Relaxed structures: F-43m ZnTe(110) on P63/m Ba4Ta2O9(0001)

5 cells of ZnTe(110) on 4 of Ba4Ta2O9(0001), with [001] along [11-20]; the film is strained by −0.3% and −2.3% in the plane and +0.8% along its normal. The learned potential PET-MAD placed the film on the substrate, for up to three pairs of terminations. DFT then relaxed up to 6 Å on each side of the interface, with the rest of the substrate held and the rest of the film rigid, and the same atoms of each slab alone.

The interface (48 Ba, 108 O, 24 Ta, 45 Te and 45 Zn atoms), relaxed in r2SCAN+rVV10:
270
Lattice="6.0695 0 0 0 21.0252 0 0 0 57.6" pbc="T T F"
Ba 0.036 10.47 7.085
Ba 0.036 20.983 7.085
O 2.014 10.033 8.402
O 2.014 20.545 8.402
O 5.711 1.758 8.57
O 1.551 4.026 8.621
O 2.607 7.179 8.597
O 4.799 9.132 8.564
O 5.711 12.27 8.57
O 1.551 14.538 8.621
O 2.607 17.692 8.597
O 4.799 19.645 8.564
O 4.758 4.54 8.652
O 4.758 15.053 8.652
Ba 0.042 6.808 8.916
Ba 0.042 17.32 8.916
Ba 3.032 1.915 9.043
Ba 3.032 12.427 9.043
Ta 6.051 3.471 9.427
Ta 3.088 8.76 9.405
Ta 6.051 13.984 9.427
Ta 3.088 19.273 9.405
Ba 3.043 5.264 10.743
Ba 3.043 15.777 10.743
O 1.175 2.469 10.934
O 4.607 2.931 10.947
O 0.258 5 10.906
O 4.215 7.766 10.9
O 1.602 8.309 10.87
O 3.35 10.291 10.904
O 1.175 12.982 10.934
O 4.607 13.444 10.947
O 0.258 15.513 10.906
O 4.215 18.278 10.9
O 1.602 18.821 10.87
O 3.35 20.804 10.904
Ba 6.066 0.001 11.001
Ba 6.066 10.513 11.001
Ta 0 3.504 12.397
Ta 3.035 8.761 12.397
Ta 0 14.017 12.397
Ta 3.035 19.273 12.397
Ba 3.035 1.752 12.844
Ba 0 7.008 12.844
Ba 3.035 12.265 12.844
Ba 0 17.521 12.844
O 5.654 1.862 13.241
O 1.63 3.966 13.241
O 4.855 4.685 13.241
O 2.619 7.118 13.241
O 4.665 9.222 13.241
O 1.82 9.941 13.241
O 5.654 12.374 13.241
O 1.63 14.478 13.241
O 4.855 15.198 13.241
O 2.619 17.631 13.241
O 4.665 19.734 13.241
O 1.82 20.454 13.241
Ba 0 0 15.015
Ba 3.035 5.256 15.015
Ba 0 10.513 15.015
Ba 3.035 15.769 15.015
O 4.249 0.571 16.789
O 1.405 1.291 16.789
O 3.45 3.394 16.789
O 1.214 5.827 16.789
O 4.439 6.547 16.789
O 0.415 8.651 16.789
O 4.249 11.084 16.789
O 1.405 11.803 16.789
O 3.45 13.907 16.789
O 1.214 16.34 16.789
O 4.439 17.06 16.789
O 0.415 19.163 16.789
Ba 0 3.504 17.186
Ba 3.035 8.761 17.186
Ba 0 14.017 17.186
Ba 3.035 19.273 17.186
Ta 3.035 1.752 17.633
Ta 0 7.008 17.633
Ta 3.035 12.265 17.633
Ta 0 17.521 17.633
Ba 0 0 19.119
O 2.745 0.235 19.119
O 4.494 2.26 19.119
O 1.866 2.762 19.119
Ba 3.035 5.256 19.119
O 5.779 5.491 19.119
O 1.459 7.516 19.119
O 4.9 8.018 19.119
Ba 0 10.513 19.119
O 2.745 10.747 19.119
O 4.494 12.772 19.119
O 1.866 13.275 19.119
Ba 3.035 15.769 19.119
O 5.779 16.004 19.119
O 1.459 18.029 19.119
O 4.9 18.531 19.119
Ta 3.035 1.752 20.605
Ta 0 7.008 20.605
Ta 3.035 12.265 20.605
Ta 0 17.521 20.605
Ba 0 3.504 21.053
Ba 3.035 8.761 21.053
Ba 0 14.017 21.053
Ba 3.035 19.273 21.053
O 4.249 0.571 21.45
O 1.405 1.291 21.45
O 3.45 3.394 21.45
O 1.214 5.827 21.45
O 4.439 6.547 21.45
O 0.415 8.651 21.45
O 4.249 11.084 21.45
O 1.405 11.803 21.45
O 3.45 13.907 21.45
O 1.214 16.34 21.45
O 4.439 17.06 21.45
O 0.415 19.163 21.45
Ba 0 0 23.224
Ba 3.035 5.256 23.224
Ba 0 10.513 23.224
Ba 3.035 15.769 23.224
O 5.654 1.862 24.998
O 1.63 3.966 24.998
O 4.855 4.685 24.998
O 2.619 7.118 24.998
O 4.665 9.222 24.998
O 1.82 9.941 24.998
O 5.654 12.374 24.998
O 1.63 14.478 24.998
O 4.855 15.198 24.998
O 2.619 17.631 24.998
O 4.665 19.734 24.998
O 1.82 20.454 24.998
Ba 3.035 1.752 25.394
Ba 0 7.008 25.394
Ba 3.035 12.265 25.394
Ba 0 17.521 25.394
Ta 0 3.505 25.828
Ta 3.04 8.766 25.842
Ta 6.067 14.014 25.847
Ta 3.03 19.268 25.838
Ba 6.069 0.037 27.181
O 1.221 2.505 27.291
O 4.633 2.943 27.3
Ba 3.043 5.276 27.277
O 4.211 7.695 27.295
O 1.574 8.183 27.329
O 3.301 10.247 27.331
O 4.632 13.532 27.332
O 0.299 15.591 27.3
Ba 3.043 15.713 27.325
O 1.601 18.796 27.341
O 3.274 20.833 27.335
O 0.286 4.969 27.372
O 1.19 13.066 27.358
O 4.212 18.36 27.369
Ba 0.01 10.511 27.508
Ta 0.034 3.452 28.781
Ta 3.025 8.729 28.826
Ta 0.022 14.029 28.834
Ta 3.028 19.342 28.816
Ba 0.012 17.559 29.201
Ba 3.088 1.733 29.276
Ba 6.056 7.087 29.259
Ba 3.056 12.149 29.35
O 5.803 1.681 29.459
O 4.774 4.484 29.645
O 4.657 9.228 29.564
O 1.797 9.858 29.633
O 5.674 12.429 29.647
O 4.827 15.259 29.606
O 2.727 17.679 29.648
O 1.611 3.907 29.729
O 2.682 7.019 29.68
O 1.656 14.572 29.683
O 4.624 19.986 29.671
O 1.664 20.403 29.678
Zn 0.007 0.009 30.5
Ba 3.058 5.213 31.299
Ba 3.12 15.858 31.321
Te 5.404 1.544 32.622
Te 5.769 9.917 32.556
Te 5.752 18.293 32.717
Te 5.859 14.047 32.857
Te 6.008 5.735 32.983
Zn 0.873 3.315 33.513
Zn 0.979 11.888 33.512
Zn 1.02 8.013 33.55
Zn 0.73 16.279 33.772
Te 2.647 20.366 34.848
Zn 4.607 9.907 34.92
Zn 4.441 1.153 35.039
Zn 4.403 18.486 34.956
Te 2.921 3.45 35.088
Zn 4.409 5.613 35.115
Te 2.995 7.823 35.142
Te 2.954 11.951 35.129
Zn 4.452 14.114 35.082
Te 2.911 16.23 35.171
Te 5.92 1.415 37.219
Te 5.939 5.657 37.246
Te 5.935 9.882 37.216
Te 5.879 18.326 37.205
Zn 1.506 20.36 37.161
Zn 1.394 3.514 37.254
Zn 1.407 7.781 37.27
Zn 1.417 11.981 37.272
Te 5.935 14.079 37.257
Zn 1.356 16.241 37.301
Zn 4.447 1.46 39.409
Te 2.899 3.563 39.408
Zn 4.447 5.665 39.409
Te 2.899 7.768 39.408
Zn 4.447 9.87 39.409
Te 2.899 11.973 39.408
Zn 4.447 14.075 39.409
Te 2.899 16.178 39.408
Zn 4.447 18.28 39.409
Te 2.899 20.383 39.408
Te 5.933 1.46 41.577
Zn 1.413 3.562 41.578
Te 5.933 5.665 41.577
Zn 1.413 7.767 41.578
Te 5.933 9.87 41.577
Zn 1.413 11.972 41.578
Te 5.933 14.075 41.577
Zn 1.413 16.177 41.578
Te 5.933 18.28 41.577
Zn 1.413 20.382 41.578
Zn 4.447 1.46 43.746
Te 2.899 3.563 43.746
Zn 4.447 5.665 43.746
Te 2.899 7.768 43.746
Zn 4.447 9.87 43.746
Te 2.899 11.973 43.746
Zn 4.447 14.075 43.746
Te 2.899 16.178 43.746
Zn 4.447 18.28 43.746
Te 2.899 20.383 43.746
Te 5.908 1.466 45.937
Zn 1.395 3.567 45.881
Te 5.908 5.671 45.937
Zn 1.395 7.772 45.881
Te 5.908 9.876 45.937
Zn 1.395 11.977 45.881
Te 5.908 14.081 45.937
Zn 1.395 16.182 45.881
Te 5.908 18.286 45.937
Zn 1.395 20.387 45.881
Te 2.902 3.574 48.04
Te 2.902 7.779 48.04
Te 2.902 11.984 48.04
Te 2.902 16.189 48.04
Te 2.902 20.394 48.04
Zn 4.466 1.471 48.168
Zn 4.466 5.676 48.168
Zn 4.466 9.881 48.168
Zn 4.466 14.086 48.168
Zn 4.466 18.291 48.168
Zn 0.932 3.574 49.697
Zn 0.932 7.779 49.697
Zn 0.932 11.983 49.697
Zn 0.932 16.189 49.697
Zn 0.932 20.394 49.697
Te 5.757 1.472 50.452
Te 5.757 5.677 50.452
Te 5.757 9.882 50.452
Te 5.757 14.087 50.452
Te 5.757 18.292 50.452

The strained slab of F-43m ZnTe(110) alone (45 Te and 45 Zn atoms), relaxed in r2SCAN+rVV10:
90
Lattice="6.0695 0 0 0 21.0252 0 0 0 32" pbc="T T F"
Te 5.779 1.524 7.127
Te 5.779 5.728 7.127
Te 5.779 9.932 7.128
Te 5.779 14.137 7.127
Te 5.78 18.343 7.128
Zn 0.955 3.625 7.88
Zn 0.955 7.829 7.88
Zn 0.955 12.034 7.88
Zn 0.956 16.239 7.879
Zn 0.955 20.446 7.881
Zn 4.486 1.522 9.41
Zn 4.487 5.727 9.41
Zn 4.487 9.931 9.41
Zn 4.486 14.136 9.41
Zn 4.487 18.342 9.41
Te 2.922 3.626 9.537
Te 2.922 7.83 9.538
Te 2.922 12.033 9.538
Te 2.922 16.239 9.537
Te 2.922 20.445 9.538
Te 5.928 1.516 11.643
Te 5.929 5.721 11.643
Te 5.929 9.927 11.644
Te 5.928 14.132 11.643
Te 5.928 18.337 11.643
Zn 1.415 3.618 11.694
Zn 1.415 7.823 11.694
Zn 1.415 12.029 11.694
Zn 1.415 16.233 11.694
Zn 1.414 20.438 11.694
Zn 4.465 1.51 13.83
Te 2.916 3.614 13.829
Zn 4.465 5.715 13.83
Te 2.916 7.819 13.829
Zn 4.465 9.92 13.83
Te 2.916 12.024 13.829
Zn 4.465 14.126 13.83
Te 2.916 16.229 13.829
Zn 4.465 18.331 13.83
Te 2.916 20.434 13.829
Te 5.951 1.511 15.998
Zn 1.43 3.613 15.999
Te 5.951 5.716 15.998
Zn 1.43 7.818 15.999
Te 5.951 9.921 15.998
Zn 1.43 12.023 15.999
Te 5.951 14.126 15.998
Zn 1.43 16.228 15.999
Te 5.951 18.331 15.998
Zn 1.43 20.433 15.999
Zn 4.465 1.51 18.168
Te 2.916 3.614 18.167
Zn 4.465 5.715 18.168
Te 2.916 7.819 18.167
Zn 4.465 9.92 18.168
Te 2.916 12.024 18.167
Zn 4.465 14.126 18.168
Te 2.916 16.229 18.167
Zn 4.465 18.331 18.168
Te 2.916 20.434 18.167
Zn 1.412 3.618 20.302
Zn 1.412 7.823 20.302
Zn 1.412 12.028 20.302
Zn 1.412 16.233 20.302
Zn 1.412 20.438 20.302
Te 5.926 1.517 20.358
Te 5.926 5.722 20.358
Te 5.926 9.927 20.358
Te 5.926 14.132 20.358
Te 5.926 18.337 20.358
Te 2.919 3.624 22.461
Te 2.919 7.83 22.461
Te 2.919 12.035 22.461
Te 2.919 16.24 22.461
Te 2.919 20.445 22.461
Zn 4.484 1.522 22.589
Zn 4.484 5.727 22.589
Zn 4.484 9.932 22.589
Zn 4.484 14.137 22.589
Zn 4.484 18.342 22.589
Zn 0.95 3.624 24.119
Zn 0.95 7.829 24.119
Zn 0.95 12.034 24.119
Zn 0.95 16.239 24.119
Zn 0.95 20.445 24.119
Te 5.774 1.522 24.873
Te 5.774 5.727 24.873
Te 5.774 9.932 24.873
Te 5.774 14.137 24.873
Te 5.774 18.343 24.873
